Relaxed structures from a DFT study of Al2O3 (R-3c); corundum-type structure, in tension along [2-1-10]

They can include metastable forms, forms that only their symmetry keeps from distorting, and reference structures, such as a clean host or a free molecule. Many lattices were held, and may come from another functional.

The crystal (Al2O3), relaxed in r2SCAN with its tensile strain held at 1% and its other strains free:
{"group": "C2/c", "cell": {"a": 8.215, "b": 4.803, "c": 5.119, "beta": 122.43}, "sites": [["Al", "8f", 0.1014, 0.2496, 0.556], ["O", "4e", 0, 0.4442, 0.75], ["O", "8f", 0.1531, 0.0972, 0.2495]]}

The crystal (Al2O3), relaxed in r2SCAN with its tensile strain held at 2.5% and its other strains free:
{"group": "C2/c", "cell": {"a": 8.183, "b": 4.874, "c": 5.111, "beta": 122.49}, "sites": [["Al", "8f", 0.1009, 0.2491, 0.0568], ["O", "4e", 0, 0.4448, 0.25], ["O", "8f", 0.1529, 0.098, 0.7486]]}

The crystal (Al2O3), relaxed in r2SCAN with its tensile strain held at 5% and its other strains free:
{"group": "C2/c", "cell": {"a": 8.136, "b": 4.993, "c": 5.1, "beta": 122.59}, "sites": [["Al", "8f", 0.1, 0.2485, 0.5581], ["O", "4e", 0, 0.4447, 0.75], ["O", "8f", 0.1527, 0.0996, 0.2473]]}

The crystal (Al2O3), relaxed in r2SCAN with its tensile strain held at 7.5% and its other strains free:
{"group": "C2/c", "cell": {"a": 8.098, "b": 5.112, "c": 5.086, "beta": 122.64}, "sites": [["Al", "8f", 0.0995, 0.248, 0.0593], ["O", "4e", 0, 0.4436, 0.25], ["O", "8f", 0.1525, 0.1019, 0.7463]]}

The crystal (Al2O3), relaxed in r2SCAN with its tensile strain held at 10% and its other strains free:
{"group": "C2/c", "cell": {"a": 8.063, "b": 5.231, "c": 5.079, "beta": 122.74}, "sites": [["Al", "8f", 0.0989, 0.2478, 0.5602], ["O", "4e", 0, 0.4408, 0.75], ["O", "8f", 0.1523, 0.1046, 0.2465]]}

The crystal (Al2O3), relaxed in r2SCAN with its tensile strain held at 12.5% and its other strains free:
{"group": "C2/c", "cell": {"a": 8.03, "b": 5.35, "c": 5.068, "beta": 122.75}, "sites": [["Al", "8f", 0.0985, 0.2474, 0.5608], ["O", "4e", 0, 0.4364, 0.75], ["O", "8f", 0.1521, 0.1086, 0.2466]]}

The crystal (Al2O3), relaxed in r2SCAN with its tensile strain held at 15% and its other strains free:
{"group": "C2/c", "cell": {"a": 8.003, "b": 5.469, "c": 5.065, "beta": 122.77}, "sites": [["Al", "8f", 0.0981, 0.2528, 0.0611], ["O", "4e", 0, 0.0691, 0.25], ["O", "8f", 0.152, 0.387, 0.7476]]}

The crystal (Al2O3), relaxed in r2SCAN with its tensile strain held at 20% and its other strains free:
{"group": "C2/c", "cell": {"a": 7.957, "b": 5.706, "c": 5.073, "beta": 122.78}, "sites": [["Al", "8f", 0.0972, 0.2529, 0.0607], ["O", "4e", 0, 0.0825, 0.25], ["O", "8f", 0.152, 0.377, 0.7509]]}

The crystal (Al2O3), relaxed in r2SCAN with its tensile strain held at 17.5% and its other strains free:
{"group": "C2/c", "cell": {"a": 7.979, "b": 5.588, "c": 5.066, "beta": 122.8}, "sites": [["Al", "8f", 0.0976, 0.2525, 0.0611], ["O", "4e", 0, 0.0748, 0.25], ["O", "8f", 0.1519, 0.3822, 0.7487]]}

The crystal (Al2O3), relaxed in PBEsol with its tensile strain held at 1% and its other strains free:
{"group": "C2/c", "cell": {"a": 8.247, "b": 4.823, "c": 5.133, "beta": 122.47}, "sites": [["Al", "8f", 0.1017, 0.2496, 0.5568], ["O", "4e", 0, 0.4448, 0.75], ["O", "8f", 0.1528, 0.0974, 0.2495]]}

The crystal (Al2O3), relaxed in PBEsol with its tensile strain held at 2.5% and its other strains free:
{"group": "C2/c", "cell": {"a": 8.215, "b": 4.895, "c": 5.124, "beta": 122.52}, "sites": [["Al", "8f", 0.1011, 0.2491, 0.0576], ["O", "4e", 0, 0.4454, 0.25], ["O", "8f", 0.1527, 0.098, 0.7486]]}

The crystal (Al2O3), relaxed in PBEsol with its tensile strain held at 5% and its other strains free:
{"group": "C2/c", "cell": {"a": 8.169, "b": 5.014, "c": 5.109, "beta": 122.63}, "sites": [["Al", "8f", 0.1004, 0.2485, 0.059], ["O", "4e", 0, 0.4458, 0.25], ["O", "8f", 0.1525, 0.0995, 0.7473]]}

The crystal (Al2O3), relaxed in PBEsol with its tensile strain held at 7.5% and its other strains free:
{"group": "C2/c", "cell": {"a": 8.13, "b": 5.133, "c": 5.097, "beta": 122.68}, "sites": [["Al", "8f", 0.0998, 0.2481, 0.06], ["O", "4e", 0, 0.4446, 0.25], ["O", "8f", 0.1523, 0.1016, 0.7462]]}

The crystal (Al2O3), relaxed in PBEsol with its tensile strain held at 10% and its other strains free:
{"group": "C2/c", "cell": {"a": 8.094, "b": 5.253, "c": 5.084, "beta": 122.74}, "sites": [["Al", "8f", 0.0993, 0.2477, 0.061], ["O", "4e", 0, 0.4421, 0.25], ["O", "8f", 0.152, 0.1046, 0.7458]]}

The crystal (Al2O3), relaxed in PBEsol with its tensile strain held at 12.5% and its other strains free:
{"group": "C2/c", "cell": {"a": 8.067, "b": 5.372, "c": 5.073, "beta": 122.77}, "sites": [["Al", "8f", 0.0989, 0.2476, 0.0616], ["O", "4e", 0, 0.438, 0.25], ["O", "8f", 0.1518, 0.1082, 0.746]]}

The crystal (Al2O3), relaxed in PBEsol with its tensile strain held at 17.5% and its other strains free:
{"group": "C2/c", "cell": {"a": 8.018, "b": 5.611, "c": 5.067, "beta": 122.87}, "sites": [["Al", "8f", 0.0981, 0.2522, 0.0621], ["O", "4e", 0, 0.0729, 0.25], ["O", "8f", 0.1517, 0.3833, 0.7487]]}

The crystal (Al2O3), relaxed in PBEsol with its tensile strain held at 20% and its other strains free:
{"group": "C2/c", "cell": {"a": 7.996, "b": 5.73, "c": 5.072, "beta": 122.86}, "sites": [["Al", "8f", 0.0975, 0.2517, 0.5616], ["O", "4e", 0, 0.0786, 0.75], ["O", "8f", 0.1517, 0.3784, 0.2499]]}

The crystal (Al2O3), relaxed in PBEsol with its tensile strain held at 15% and its other strains free:
{"group": "C2/c", "cell": {"a": 8.036, "b": 5.492, "c": 5.068, "beta": 122.8}, "sites": [["Al", "8f", 0.0982, 0.2518, 0.0615], ["O", "4e", 0, 0.0659, 0.25], ["O", "8f", 0.1517, 0.3875, 0.7469]]}

The crystal (Al2O3), relaxed in RPBE with its tensile strain held at 1% and its other strains free:
{"group": "C2/c", "cell": {"a": 8.356, "b": 4.887, "c": 5.211, "beta": 122.42}, "sites": [["Al", "8f", 0.1017, 0.2496, 0.0569], ["O", "4e", 0, 0.4439, 0.25], ["O", "8f", 0.1531, 0.0974, 0.7494]]}

The crystal (Al2O3), relaxed in RPBE with its tensile strain held at 2.5% and its other strains free:
{"group": "C2/c", "cell": {"a": 8.322, "b": 4.959, "c": 5.204, "beta": 122.49}, "sites": [["Al", "8f", 0.101, 0.2491, 0.5576], ["O", "4e", 0, 0.444, 0.75], ["O", "8f", 0.1529, 0.0982, 0.2485]]}

The crystal (Al2O3), relaxed in RPBE with its tensile strain held at 5% and its other strains free:
{"group": "C2/c", "cell": {"a": 8.273, "b": 5.08, "c": 5.194, "beta": 122.6}, "sites": [["Al", "8f", 0.1001, 0.2485, 0.5588], ["O", "4e", 0, 0.4433, 0.75], ["O", "8f", 0.1526, 0.1003, 0.2473]]}

The crystal (Al2O3), relaxed in RPBE with its tensile strain held at 7.5% and its other strains free:
{"group": "C2/c", "cell": {"a": 8.229, "b": 5.201, "c": 5.184, "beta": 122.65}, "sites": [["Al", "8f", 0.0995, 0.248, 0.0598], ["O", "4e", 0, 0.4408, 0.25], ["O", "8f", 0.1524, 0.103, 0.7468]]}

The crystal (Al2O3), relaxed in RPBE with its tensile strain held at 10% and its other strains free:
{"group": "C2/c", "cell": {"a": 8.191, "b": 5.322, "c": 5.176, "beta": 122.72}, "sites": [["Al", "8f", 0.0988, 0.2475, 0.0606], ["O", "4e", 0, 0.4371, 0.25], ["O", "8f", 0.1522, 0.1064, 0.7469]]}

The crystal (Al2O3), relaxed in RPBE with its tensile strain held at 12.5% and its other strains free:
{"group": "C2/c", "cell": {"a": 8.158, "b": 5.443, "c": 5.171, "beta": 122.74}, "sites": [["Al", "8f", 0.0983, 0.2472, 0.0611], ["O", "4e", 0, 0.4316, 0.25], ["O", "8f", 0.1521, 0.1105, 0.7477]]}

The crystal (Al2O3), relaxed in RPBE with its tensile strain held at 17.5% and its other strains free:
{"group": "C2/c", "cell": {"a": 8.099, "b": 5.685, "c": 5.177, "beta": 122.73}, "sites": [["Al", "8f", 0.0973, 0.2535, 0.0608], ["O", "4e", 0, 0.0826, 0.25], ["O", "8f", 0.1522, 0.3796, 0.7515]]}

The crystal (Al2O3), relaxed in RPBE with its tensile strain held at 20% and its other strains free:
{"group": "C2/c", "cell": {"a": 8.076, "b": 5.806, "c": 5.192, "beta": 122.7}, "sites": [["Al", "8f", 0.0967, 0.254, 0.5601], ["O", "4e", 0, 0.0904, 0.75], ["O", "8f", 0.1525, 0.3742, 0.2534]]}

The crystal (Al2O3), relaxed in RPBE with its tensile strain held at 15% and its other strains free:
{"group": "C2/c", "cell": {"a": 8.126, "b": 5.564, "c": 5.172, "beta": 122.74}, "sites": [["Al", "8f", 0.0978, 0.2532, 0.5611], ["O", "4e", 0, 0.0748, 0.75], ["O", "8f", 0.1521, 0.3849, 0.2494]]}
